Relaxed structures from a DFT study of an N dangling bond (backed by two Ga and one Al) near the interface of Al2O3 on Al0.25Ga0.75N(0001)

They can include metastable forms and reference structures, such as a clean host or a free molecule. Learned potentials proposed many of the starting structures, and made any amorphous part.

A reaction's end (Al71Ga56H5N75O79, charge +1), relaxed in r2SCAN:
286
Lattice="11.4785 0 0 -0.4415 11.47 0 -0.3357 -0.4538 23.5157" pbc="T T T"
N 3.496 0.877 0.007
N 5.579 3.169 0.031
N 0.802 10.069 0.018
N 8.724 2.391 0.145
N 2.53 3.993 0.123
N 10.954 4.791 0.113
N 7.846 5.487 0.06
N 0.359 1.674 0.189
N 4.718 6.281 0.199
N 6.927 8.585 0.173
N 6.539 0.154 0.313
N 1.731 7.058 0.288
N 10.043 7.836 0.313
N 3.958 9.317 0.254
N 9.115 10.911 0.318
Al 5.179 1.451 0.73
Ga 2.184 2.171 0.725
Ga 7.35 3.711 0.69
Ga 10.473 2.999 0.751
Ga 4.325 4.453 0.772
Ga 1.216 5.221 0.84
Ga 9.571 5.991 0.814
Ga 6.546 6.755 0.784
Al 3.493 7.552 0.849
Ga 2.564 10.617 0.752
Ga 10.954 11.333 0.799
Al 8.287 0.714 0.882
Ga 0.347 8.342 0.855
Ga 8.67 9.083 0.899
Al 5.682 9.828 0.875
N 5.17 1.385 2.668
N 2.152 2.159 2.695
N 10.513 2.962 2.7
N 7.395 3.719 2.683
N 4.313 4.482 2.725
N 6.52 6.792 2.733
N 3.392 7.549 2.727
N 5.66 9.884 2.749
N 2.548 10.658 2.706
N 10.949 11.361 2.736
N 8.24 0.675 2.756
N 1.236 5.29 2.775
N 9.61 6.006 2.761
N 0.392 8.299 2.786
N 8.724 9.082 2.811
Al 6.502 0.178 3.343
Al 3.442 0.923 3.334
Ga 5.637 3.186 3.324
Ga 3.866 9.355 3.348
Ga 0.364 1.69 3.352
Ga 8.732 2.468 3.355
Ga 2.55 3.963 3.353
Ga 10.942 4.736 3.39
Ga 7.829 5.494 3.361
Ga 4.75 6.274 3.356
Al 1.679 7.036 3.38
Ga 10.066 7.798 3.386
Ga 6.952 8.57 3.411
Ga 0.806 10.108 3.397
Ga 9.163 10.883 3.392
N 6.519 0.173 5.239
N 3.404 0.888 5.249
N 0.311 1.716 5.308
N 8.782 2.47 5.311
N 5.644 3.208 5.278
N 2.543 3.969 5.3
N 10.924 4.699 5.343
N 7.809 5.538 5.311
N 4.793 6.309 5.309
N 1.662 7.029 5.273
N 10.034 7.833 5.332
N 3.837 9.38 5.294
N 0.825 10.12 5.338
N 9.171 10.833 5.341
N 6.988 8.555 5.356
Ga 8.283 0.675 5.925
Ga 5.175 1.424 5.902
Ga 2.097 2.183 5.946
Al 10.502 2.951 5.949
Ga 7.414 3.727 5.919
Ga 4.319 4.5 5.894
Ga 9.603 6.02 5.923
Al 6.528 6.8 5.911
Ga 3.426 7.575 5.918
Ga 0.346 8.321 5.939
Al 8.733 9.081 5.931
Ga 5.631 9.863 5.914
Al 2.55 10.626 5.924
Ga 11.388 -0.087 5.96
Ga 1.221 5.248 5.952
N 4.27 4.492 7.834
N 6.532 6.804 7.797
N 8.752 9.095 7.825
N 2.567 10.603 7.823
N -0.058 -0.054 7.916
N 8.284 0.703 7.882
N 5.161 1.443 7.852
N 2.059 2.224 7.924
N 10.497 2.901 7.86
N 7.44 3.696 7.872
N 1.25 5.221 7.927
N 9.617 6.009 7.864
N 3.43 7.619 7.869
N 0.347 8.312 7.886
N 5.583 9.871 7.861
Ga 5.629 3.233 8.441
Ga 4.757 6.296 8.415
Ga 6.96 8.615 8.439
Ga 6.502 0.188 8.5
Ga 3.398 0.918 8.507
Al 0.33 1.687 8.539
Al 8.748 2.444 8.465
Al 2.572 3.967 8.48
Ga 10.906 4.717 8.506
Ga 7.839 5.521 8.468
Ga 1.677 7.047 8.508
Ga 10.056 7.791 8.504
Al 3.855 9.374 8.471
Ga 0.808 10.092 8.532
Ga 9.193 10.883 8.496
N 4.764 6.279 10.335
N 8.776 2.464 10.351
N 5.605 3.272 10.379
N 2.65 3.981 10.396
N 7.81 5.537 10.417
N 6.935 8.696 10.375
N 3.852 9.411 10.369
N 9.211 10.886 10.442
N 6.46 0.201 10.464
N 3.373 0.889 10.478
N 0.304 1.685 10.492
N 10.873 4.697 10.481
N 1.688 7.024 10.486
N 10.058 7.762 10.451
N 0.849 10.047 10.499
Ga 7.408 3.716 10.917
Ga 1.229 5.197 10.9
Ga 5.129 1.513 11.025
Al 10.457 2.93 11.044
Al 4.383 4.563 10.986
Ga 6.5 6.864 10.956
Ga 3.49 7.595 10.974
Ga 8.744 9.111 10.99
Al 5.592 9.905 10.991
Ga 8.277 0.682 11.069
Ga 2.089 2.224 11.052
Ga 0.336 8.259 11.135
Al 2.552 10.6 11.106
Ga -0.064 -0.179 11.17
Ga 9.537 6.013 11.168
H 8.302 0.683 12.604
O 1.139 4.982 12.74
O 6.584 7.341 12.727
O 5.326 9.898 12.733
O 7.353 3.385 12.758
O 4.735 4.767 12.75
O 3.853 7.47 12.783
O 9.055 8.975 12.818
O 4.756 2.027 12.851
O 10.418 2.977 12.876
O 2.587 10.799 12.904
O 1.888 2.407 12.987
O 9 6.125 13.006
O 0.221 7.888 13.041
O -0.255 10.748 12.98
Al 8.142 7.662 13.547
Al 5.705 3.402 13.62
Al 0.54 3.517 13.653
Al 5.303 8.283 13.691
Al 8.775 2.87 13.757
Al 3.972 6.025 13.809
Al 0.823 6.385 13.78
Al 4.163 10.733 13.83
Al 10.565 9.214 13.919
Al 3.344 2.166 13.979
Al 1.142 11.179 14.161
O 8.699 1.3 14.631
O -0.375 5.445 14.66
O 2.385 6.185 14.674
O 5.551 0.393 14.817
O 4.146 3.55 14.842
Al 9.321 5.731 14.784
O 6.949 8.565 14.758
O 5.09 6.769 14.921
O 4.208 9.297 14.864
O 3.105 0.699 14.998
O 9.563 7.622 14.999
O 0.444 0.821 15.051
O 6.692 2.923 15.088
O 9.049 3.974 15.067
O 0.754 9.666 15.088
O 9.479 10.201 15.113
Al 10.171 0.453 15.253
Al 7.048 1.094 15.431
O 0.832 3.374 15.398
O 7.522 5.856 15.531
Al 7.999 9.551 15.834
Al 6.499 7.236 16.004
Al 7.504 4.143 16.184
Al 4.514 0.761 16.346
Al -0.142 4.753 16.342
Al 2.331 6.335 16.441
O 7.273 11.022 16.406
Al 0.55 1.94 16.548
Al 4.36 3.868 16.582
Al 4.015 9.027 16.552
Al 0.967 9.155 16.729
O 10.321 1.261 16.793
O 2.482 8.095 16.795
O 9.726 5.727 16.884
Al 9.627 7.504 16.906
O 6.148 1.347 17.037
O 0.746 6.094 16.988
O 7.971 8.193 16.998
O 3.815 2.275 17.13
O 5.936 4.426 17.235
O 5.295 7.946 17.217
O 3.284 5.123 17.3
O 10.815 8.79 17.305
O 3.954 10.664 17.291
O -0.226 3.41 17.554
O 8.487 3.692 17.669
Al 7.166 0.299 17.927
O 1.506 1.342 17.999
Al 9.612 2.375 17.951
O 1.568 9.86 18.299
Al 9.066 5.224 18.563
O 8.484 1.113 18.659
Al 3.267 2.244 18.808
O 9.76 7.213 18.929
Al 5.075 7.579 18.935
Al 10.264 9.176 19.001
Al 1.517 -0.069 19.09
Al 5.893 4.541 19.053
O 5.902 10.712 19.085
O 2.102 3.602 19.211
Al 2.941 5.214 19.234
O 3.743 8.747 19.247
O 8.68 10.034 19.196
Al 4.094 10.591 19.188
O -0.623 10.904 19.238
Al 0.273 3.364 19.331
O 4.654 5.922 19.317
Al 1.964 8.387 19.325
O 1.717 6.584 19.391
O 3.401 0.533 19.473
O 10.561 2.055 19.486
O 4.778 3.198 19.532
O 10.634 4.859 19.503
Al 9.843 0.384 19.561
O 7.53 5.124 19.577
Al -0.165 6.574 19.676
Al 7.109 9.6 19.701
O 6.505 8.003 19.792
O 0.209 8.474 19.978
O 1.196 11.051 21.01
O 6.712 1.981 21.209
O 0.547 3.527 21.213
O 3.027 5.063 21.187
O 3.968 10.508 21.182
O 9.289 0.52 21.289
O 3.396 2.203 21.427
Al 5.227 2.839 21.424
O 5.797 4.66 21.416
O 2.133 8.454 21.359
O 8.939 3.761 21.467
Al 7.592 5.029 21.519
O 10.878 6.305 21.462
H 1.935 7.519 21.524
O 7.215 9.67 21.479
Al 3.193 0.378 21.556
O 8.035 6.823 21.591
O 4.848 7.54 21.587
O 9.989 9.187 21.576
Al 0.371 9.558 21.598
Al 10.597 4.461 21.715
Al 6.651 7.974 21.744
Al 8.331 2.03 21.765
Al 2.235 3.558 21.759
Al 4.485 5.79 21.853
Al 3.788 8.931 21.938
Al 9.636 7.44 22.005
Al 8.717 10.393 22.02
H 0.009 1.212 22.682
H 6.242 -0.311 22.803
H 1.25 6.491 22.802

A reaction's end (Al71Ga56H5N75O79, charge +1), relaxed in r2SCAN:
286
Lattice="11.4785 0 0 -0.4415 11.47 0 -0.3357 -0.4538 23.5157" pbc="T T T"
N 3.495 0.876 0.007
N 5.578 3.169 0.03
N 0.801 10.069 0.018
N 8.723 2.391 0.145
N 2.529 3.994 0.122
N 10.953 4.791 0.112
N 7.845 5.487 0.06
N 0.358 1.675 0.189
N 4.716 6.281 0.198
N 6.926 8.585 0.173
N 6.538 0.154 0.312
N 1.73 7.059 0.288
N 10.042 7.836 0.312
N 3.957 9.317 0.254
N 9.114 10.911 0.317
Al 5.178 1.451 0.73
Ga 2.183 2.172 0.725
Ga 7.35 3.712 0.69
Ga 10.472 2.999 0.75
Ga 4.324 4.453 0.771
Ga 1.215 5.222 0.84
Ga 9.57 5.991 0.813
Ga 6.545 6.755 0.783
Al 3.492 7.553 0.849
Ga 2.563 10.617 0.751
Ga 10.953 11.333 0.799
Al 8.286 0.714 0.881
Ga 0.346 8.342 0.855
Ga 8.669 9.083 0.898
Al 5.681 9.828 0.874
N 5.169 1.385 2.668
N 2.151 2.159 2.694
N 10.512 2.962 2.7
N 7.394 3.719 2.683
N 4.312 4.482 2.725
N 6.519 6.792 2.732
N 3.391 7.549 2.726
N 5.659 9.884 2.749
N 2.547 10.658 2.706
N 10.948 11.361 2.736
N 8.239 0.675 2.755
N 1.235 5.29 2.774
N 9.609 6.006 2.761
N 0.391 8.299 2.786
N 8.723 9.082 2.81
Al 6.501 0.178 3.343
Al 3.441 0.923 3.334
Ga 5.636 3.186 3.323
Ga 3.865 9.355 3.348
Ga 0.362 1.69 3.352
Ga 8.731 2.468 3.355
Ga 2.549 3.963 3.353
Ga 10.941 4.736 3.39
Ga 7.828 5.494 3.361
Ga 4.75 6.274 3.356
Al 1.678 7.036 3.38
Ga 10.065 7.799 3.386
Ga 6.952 8.57 3.41
Ga 0.805 10.108 3.397
Ga 9.162 10.884 3.392
N 6.518 0.173 5.239
N 3.403 0.888 5.249
N 0.31 1.716 5.308
N 8.781 2.47 5.311
N 5.643 3.208 5.278
N 2.542 3.969 5.3
N 10.923 4.699 5.343
N 7.808 5.538 5.311
N 4.792 6.309 5.309
N 1.661 7.029 5.273
N 10.032 7.832 5.332
N 3.836 9.38 5.294
N 0.823 10.12 5.338
N 9.17 10.833 5.341
N 6.987 8.555 5.356
Ga 8.282 0.675 5.925
Ga 5.173 1.424 5.902
Ga 2.096 2.183 5.946
Al 10.501 2.951 5.949
Ga 7.413 3.727 5.919
Ga 4.318 4.5 5.894
Ga 9.602 6.02 5.923
Al 6.527 6.8 5.911
Ga 3.425 7.575 5.918
Ga 0.345 8.321 5.939
Al 8.732 9.081 5.931
Ga 5.63 9.863 5.914
Al 2.549 10.626 5.924
Ga 11.387 -0.087 5.96
Ga 1.22 5.248 5.952
N 4.269 4.492 7.834
N 6.531 6.804 7.797
N 8.75 9.095 7.825
N 2.566 10.603 7.823
N -0.059 -0.053 7.916
N 8.283 0.703 7.882
N 5.16 1.443 7.852
N 2.058 2.224 7.923
N 10.496 2.901 7.86
N 7.439 3.696 7.872
N 1.249 5.221 7.927
N 9.616 6.009 7.864
N 3.429 7.619 7.869
N 0.346 8.312 7.886
N 5.582 9.871 7.861
Ga 5.628 3.233 8.441
Ga 4.756 6.296 8.415
Ga 6.959 8.615 8.44
Ga 6.501 0.188 8.501
Ga 3.397 0.918 8.507
Al 0.329 1.687 8.54
Al 8.747 2.444 8.466
Al 2.571 3.967 8.48
Ga 10.905 4.717 8.506
Ga 7.838 5.521 8.468
Ga 1.676 7.048 8.508
Ga 10.055 7.791 8.504
Al 3.854 9.374 8.471
Ga 0.807 10.093 8.532
Ga 9.191 10.883 8.496
N 4.763 6.279 10.335
N 8.775 2.464 10.352
N 5.604 3.272 10.38
N 2.649 3.981 10.395
N 7.809 5.537 10.418
N 6.934 8.696 10.375
N 3.851 9.411 10.369
N 9.21 10.886 10.442
N 6.459 0.201 10.464
N 3.371 0.889 10.479
N 0.303 1.685 10.492
N 10.872 4.697 10.481
N 1.687 7.025 10.485
N 10.057 7.762 10.451
N 0.848 10.047 10.498
Ga 7.407 3.716 10.917
Ga 1.229 5.197 10.899
Ga 5.128 1.513 11.026
Al 10.456 2.931 11.044
Al 4.382 4.563 10.986
Ga 6.499 6.864 10.957
Ga 3.489 7.595 10.974
Ga 8.743 9.11 10.99
Al 5.591 9.905 10.991
Ga 8.276 0.681 11.069
Ga 2.087 2.225 11.053
Ga 0.336 8.259 11.135
Al 2.551 10.6 11.107
Ga -0.065 -0.179 11.17
Ga 9.536 6.013 11.168
H 8.3 0.68 12.604
O 4.735 4.767 12.75
O 1.143 4.985 12.739
O 6.584 7.34 12.727
O 5.326 9.897 12.733
O 7.352 3.386 12.758
O 3.852 7.47 12.783
O 9.055 8.973 12.818
O 4.753 2.028 12.851
O 10.416 2.979 12.877
O 2.587 10.799 12.904
O 1.885 2.41 12.988
O 8.999 6.124 13.005
O 0.22 7.887 13.041
O -0.256 10.748 12.98
Al 8.141 7.661 13.547
Al 5.703 3.402 13.619
Al 0.537 3.524 13.656
Al 5.302 8.283 13.691
Al 8.774 2.87 13.757
Al 3.971 6.025 13.809
Al 0.823 6.386 13.78
Al 4.163 10.733 13.83
Al 10.564 9.213 13.919
Al 3.34 2.168 13.98
Al 1.141 11.179 14.16
O 8.697 1.3 14.63
O -0.374 5.435 14.654
O 2.385 6.187 14.674
O 5.55 0.393 14.816
O 4.144 3.552 14.841
Al 9.322 5.729 14.783
O 6.949 8.565 14.758
O 5.09 6.769 14.921
O 4.208 9.296 14.863
O 3.103 0.7 14.997
O 9.566 7.619 14.998
O 0.443 0.819 15.052
O 6.69 2.923 15.088
O 9.047 3.973 15.068
O 0.753 9.665 15.087
O 9.477 10.2 15.113
Al 10.169 0.452 15.254
Al 7.047 1.094 15.43
O 0.835 3.373 15.4
O 7.522 5.855 15.53
Al 7.998 9.551 15.834
Al 6.499 7.235 16.004
Al 7.503 4.143 16.183
Al 4.513 0.761 16.346
Al -0.141 4.751 16.342
Al 2.331 6.335 16.441
O 7.271 11.022 16.406
Al 0.549 1.939 16.548
Al 4.359 3.869 16.582
Al 4.014 9.027 16.552
Al 0.966 9.155 16.728
O 10.32 1.261 16.794
O 2.481 8.096 16.796
O 9.727 5.726 16.883
Al 9.627 7.503 16.905
O 6.147 1.347 17.037
O 0.744 6.095 16.985
O 7.971 8.192 16.997
O 3.814 2.275 17.129
O 5.935 4.426 17.234
O 5.295 7.946 17.217
O 3.283 5.122 17.3
O 10.815 8.79 17.304
O 3.953 10.664 17.291
O -0.227 3.409 17.553
O 8.486 3.692 17.669
Al 7.164 0.3 17.927
O 1.505 1.342 18
Al 9.611 2.375 17.951
O 1.567 9.861 18.298
Al 9.066 5.224 18.562
O 8.483 1.113 18.659
Al 3.265 2.244 18.806
O 9.759 7.212 18.927
Al 5.075 7.579 18.934
Al 10.264 9.176 18.999
Al 1.516 -0.069 19.09
Al 5.893 4.541 19.052
O 5.901 10.712 19.085
O 2.101 3.602 19.211
Al 2.941 5.213 19.233
O 3.742 8.746 19.247
O 8.679 10.034 19.196
Al 4.093 10.591 19.187
O -0.624 10.904 19.238
Al 0.272 3.364 19.33
O 4.654 5.922 19.316
Al 1.963 8.386 19.321
O 1.716 6.583 19.39
O 3.4 0.533 19.473
O 10.56 2.055 19.486
O 4.776 3.198 19.532
O 10.633 4.859 19.502
Al 9.842 0.384 19.56
O 7.529 5.124 19.576
Al -0.166 6.574 19.674
Al 7.108 9.6 19.701
O 6.504 8.003 19.792
O 0.209 8.474 19.976
O 1.195 11.049 21.01
O 6.711 1.981 21.209
O 0.546 3.527 21.213
O 3.026 5.063 21.186
O 3.967 10.507 21.182
O 9.288 0.52 21.289
O 3.395 2.203 21.428
Al 5.226 2.839 21.423
O 5.797 4.66 21.416
O 2.13 8.452 21.359
O 8.938 3.761 21.467
Al 7.592 5.029 21.518
O 10.877 6.306 21.461
H 1.935 7.515 21.517
O 7.215 9.669 21.479
Al 3.192 0.377 21.555
O 8.034 6.823 21.591
O 4.846 7.539 21.587
O 9.989 9.186 21.575
Al 0.372 9.556 21.597
Al 10.596 4.461 21.715
Al 6.65 7.974 21.743
Al 8.33 2.03 21.764
Al 2.234 3.558 21.758
Al 4.484 5.79 21.853
Al 3.785 8.93 21.937
Al 9.634 7.44 22.004
Al 8.717 10.393 22.019
H 0.008 1.212 22.682
H 6.241 -0.312 22.803
H 1.248 6.492 22.802

A reaction's end (Al71Ga56H5N75O79, charge +1), relaxed in r2SCAN:
286
Lattice="11.4785 0 0 -0.4415 11.47 0 -0.3357 -0.4538 23.5157" pbc="T T T"
N 3.507 0.906 0.039
N 5.602 3.197 0.048
N 2.546 4 0.115
N 10.973 4.805 0.112
N 7.873 5.508 0.072
N 0.368 1.69 0.224
N 8.748 2.4 0.162
N 4.717 6.307 0.205
N 6.926 8.598 0.177
N 3.923 9.346 0.221
N 6.542 0.173 0.313
N 1.734 7.098 0.284
N 10.071 7.858 0.323
N 0.823 10.12 0.423
N 9.129 10.921 0.351
Al 5.197 1.48 0.746
Ga 7.378 3.733 0.701
Ga 2.191 2.193 0.753
Ga 10.49 3.024 0.768
Ga 4.335 4.481 0.774
Ga 1.241 5.255 0.812
Ga 9.591 6.008 0.818
Ga 6.55 6.766 0.785
Al 3.489 7.587 0.848
Al 5.661 9.839 0.84
Al 8.287 0.724 0.892
Ga 8.673 9.085 0.912
Ga 2.651 10.669 0.868
Ga 10.917 11.403 0.914
Ga 0.351 8.3 0.96
N 5.179 1.404 2.682
N 2.16 2.174 2.721
N 10.524 2.979 2.717
N 7.409 3.733 2.692
N 4.322 4.497 2.729
N 6.529 6.803 2.736
N 3.399 7.57 2.736
N 5.659 9.895 2.733
N 8.243 0.686 2.767
N 1.25 5.31 2.763
N 9.622 6.022 2.769
N 8.73 9.093 2.824
N 2.579 10.684 2.795
N 10.943 11.389 2.823
N 0.395 8.299 2.867
Al 6.504 0.185 3.348
Ga 5.649 3.204 3.331
Al 3.458 0.953 3.379
Ga 0.372 1.72 3.396
Ga 8.741 2.479 3.367
Ga 2.558 3.984 3.36
Ga 10.959 4.756 3.395
Ga 7.84 5.509 3.365
Ga 4.758 6.29 3.358
Al 1.697 7.041 3.41
Ga 10.061 7.806 3.424
Ga 6.951 8.585 3.41
Ga 3.887 9.361 3.385
Ga 0.817 10.123 3.438
Ga 9.153 10.893 3.429
N 6.522 0.178 5.247
N 3.412 0.906 5.283
N 0.319 1.73 5.341
N 8.788 2.477 5.321
N 5.65 3.217 5.285
N 2.549 3.98 5.308
N 7.816 5.547 5.316
N 4.799 6.316 5.313
N 1.675 7.033 5.298
N 3.848 9.385 5.324
N 10.933 4.709 5.35
N 10.034 7.84 5.36
N 6.99 8.565 5.36
N 0.832 10.13 5.372
N 9.169 10.838 5.37
Ga 8.283 0.684 5.94
Ga 5.186 1.434 5.92
Ga 7.419 3.736 5.924
Ga 4.326 4.509 5.9
Ga 9.608 6.024 5.935
Al 6.533 6.808 5.915
Ga 3.438 7.579 5.939
Ga 5.639 9.87 5.935
Al 2.56 10.636 5.946
Ga -0.088 -0.079 5.978
Ga 2.106 2.198 5.969
Al 10.506 2.963 5.963
Ga 1.228 5.254 5.968
Ga 0.353 8.325 5.954
Al 8.732 9.085 5.951
N 4.273 4.495 7.839
N 6.534 6.806 7.8
N 8.751 9.095 7.84
N 2.575 10.606 7.841
N -0.056 -0.052 7.93
N 8.284 0.706 7.894
N 5.167 1.445 7.866
N 2.063 2.228 7.939
N 10.499 2.904 7.869
N 7.439 3.699 7.874
N 1.254 5.224 7.938
N 9.62 6.009 7.872
N 3.436 7.622 7.885
N 0.352 8.313 7.898
N 5.588 9.876 7.879
Ga 5.63 3.236 8.449
Ga 4.761 6.297 8.423
Ga 6.504 0.191 8.519
Ga 3.402 0.921 8.522
Al 0.333 1.688 8.547
Al 8.748 2.449 8.468
Al 2.576 3.97 8.489
Ga 10.91 4.718 8.512
Ga 7.839 5.521 8.468
Ga 1.681 7.051 8.518
Ga 10.06 7.791 8.511
Ga 6.961 8.613 8.451
Al 3.859 9.376 8.489
Ga 0.814 10.094 8.542
Ga 9.194 10.883 8.502
N 4.763 6.275 10.34
N 8.772 2.466 10.35
N 5.601 3.268 10.385
N 2.652 3.979 10.397
N 7.808 5.531 10.413
N 6.933 8.688 10.384
N 3.854 9.409 10.387
N 9.21 10.878 10.444
N 6.46 0.199 10.484
N 3.372 0.887 10.49
N 0.302 1.679 10.493
N 10.878 4.692 10.481
N 1.69 7.025 10.492
N 10.063 7.756 10.455
N 0.855 10.044 10.504
Ga 7.401 3.714 10.92
Ga 1.234 5.197 10.895
Ga 5.124 1.513 11.044
Al 10.456 2.926 11.036
Al 4.379 4.56 10.991
Ga 6.499 6.853 10.957
Ga 3.49 7.589 10.986
Ga 8.742 9.101 10.989
Al 5.596 9.898 11.002
Ga 8.283 0.681 11.063
Ga 2.086 2.224 11.057
Ga 0.339 8.258 11.142
Al 2.553 10.6 11.122
Ga -0.064 -0.188 11.168
Ga 9.539 6.002 11.157
H 8.344 0.698 12.594
O 1.163 4.984 12.73
O 6.577 7.307 12.73
O 5.335 9.873 12.744
O 7.325 3.362 12.756
O 4.725 4.758 12.752
O 3.841 7.447 12.796
O 9.043 8.942 12.811
O 4.731 2.026 12.866
O 10.403 2.968 12.861
O 2.591 10.805 12.925
O 1.871 2.414 12.977
O 8.988 6.079 12.981
O -0.251 10.699 12.963
O 0.222 7.877 13.051
Al 8.14 7.621 13.542
Al 5.681 3.396 13.624
Al 0.519 3.532 13.641
Al 8.756 2.822 13.719
Al 5.3 8.247 13.697
Al 3.95 5.997 13.825
Al 0.823 6.372 13.78
Al 4.167 10.693 13.834
Al 10.554 9.196 13.903
Al 3.31 2.175 13.993
Al 1.119 11.186 14.168
O 8.627 1.262 14.6
O -0.375 5.378 14.615
Al 9.315 5.66 14.746
O 2.367 6.175 14.696
O 5.491 0.382 14.837
O 4.109 3.57 14.847
O 6.937 8.532 14.753
O 0.351 0.832 14.95
O 5.078 6.736 14.93
O 9.562 7.564 14.946
O 4.211 9.264 14.868
O 3.031 0.745 15.041
O 9.018 3.914 15.037
O 6.638 2.907 15.101
O 0.762 9.694 15.119
O 9.446 10.167 15.087
Al 10.104 0.425 15.209
Al 6.997 1.08 15.435
O 0.838 3.355 15.376
O 7.517 5.825 15.505
Al 7.97 9.531 15.824
Al 6.49 7.199 16
Al 7.499 4.113 16.171
Al -0.136 4.71 16.321
Al 4.46 0.758 16.374
O 7.25 11.001 16.405
Al 0.498 1.898 16.462
Al 2.312 6.331 16.465
Al 4.353 3.878 16.582
Al 4.014 9.004 16.559
O 10.253 1.232 16.744
O 9.726 5.652 16.797
Al 9.623 7.429 16.798
O 2.473 8.089 16.796
Al 0.976 9.163 16.758
O 0.716 6.07 16.987
O 7.988 8.158 16.967
O 6.131 1.325 17.055
O 3.83 2.297 17.185
O 5.94 4.44 17.229
O 5.305 7.93 17.225
O 10.777 8.76 17.198
O 3.28 5.124 17.316
O 3.941 10.638 17.292
O -0.228 3.359 17.525
O 8.48 3.658 17.668
O 1.389 1.196 17.811
Al 7.169 0.289 17.933
Al 9.619 2.339 17.945
O 1.567 9.834 18.367
Al 9.081 5.213 18.526
O 8.504 1.073 18.686
O 9.694 7.098 18.816
Al 10.142 9.014 18.84
Al 3.491 2.302 18.919
Al 5.084 7.578 18.949
Al 1.583 -0.001 19.017
Al 5.948 4.576 19.039
O 8.68 10.005 19.138
O 5.902 10.708 19.095
O 2.164 3.527 19.21
Al 2.962 5.197 19.245
Al 4.086 10.58 19.197
Al 0.313 3.313 19.299
O 4.684 5.913 19.318
O 3.755 8.727 19.266
O 3.423 0.565 19.382
O 10.635 1.963 19.447
O 10.655 4.8 19.447
O 1.739 6.525 19.384
Al 1.979 8.321 19.421
O -0.571 10.721 19.427
Al 9.875 0.333 19.575
O 4.914 3.212 19.575
O 7.566 5.136 19.579
Al -0.158 6.499 19.609
O 0.09 8.322 19.734
Al 7.112 9.615 19.725
O 6.502 8.019 19.823
Al 0.285 9.752 20.867
O 1.597 -0.134 20.98
O 0.567 3.518 21.191
O 3.076 5.018 21.169
O 1.902 8.797 21.218
O 3.961 10.566 21.168
O 9.333 0.511 21.3
O 6.744 1.977 21.254
O 3.465 2.218 21.405
O 10.844 6.273 21.404
Al 5.293 2.882 21.487
O 8.961 3.762 21.467
O 5.832 4.713 21.461
Al 7.629 5.069 21.525
O 7.302 9.669 21.489
Al 3.205 0.416 21.591
O 8.065 6.874 21.608
O 4.773 7.595 21.588
O 10.133 9.235 21.624
Al 2.256 3.546 21.747
Al 10.62 4.456 21.709
Al 8.366 2.033 21.782
Al 6.628 8 21.756
Al 4.479 5.831 21.852
Al 3.571 8.957 21.854
Al 9.7 7.461 22.011
Al 8.791 10.397 22.058
H 0.025 1.192 22.719
H 6.235 -0.278 22.803
H 1.312 6.677 22.781
H 0.561 9.559 22.939
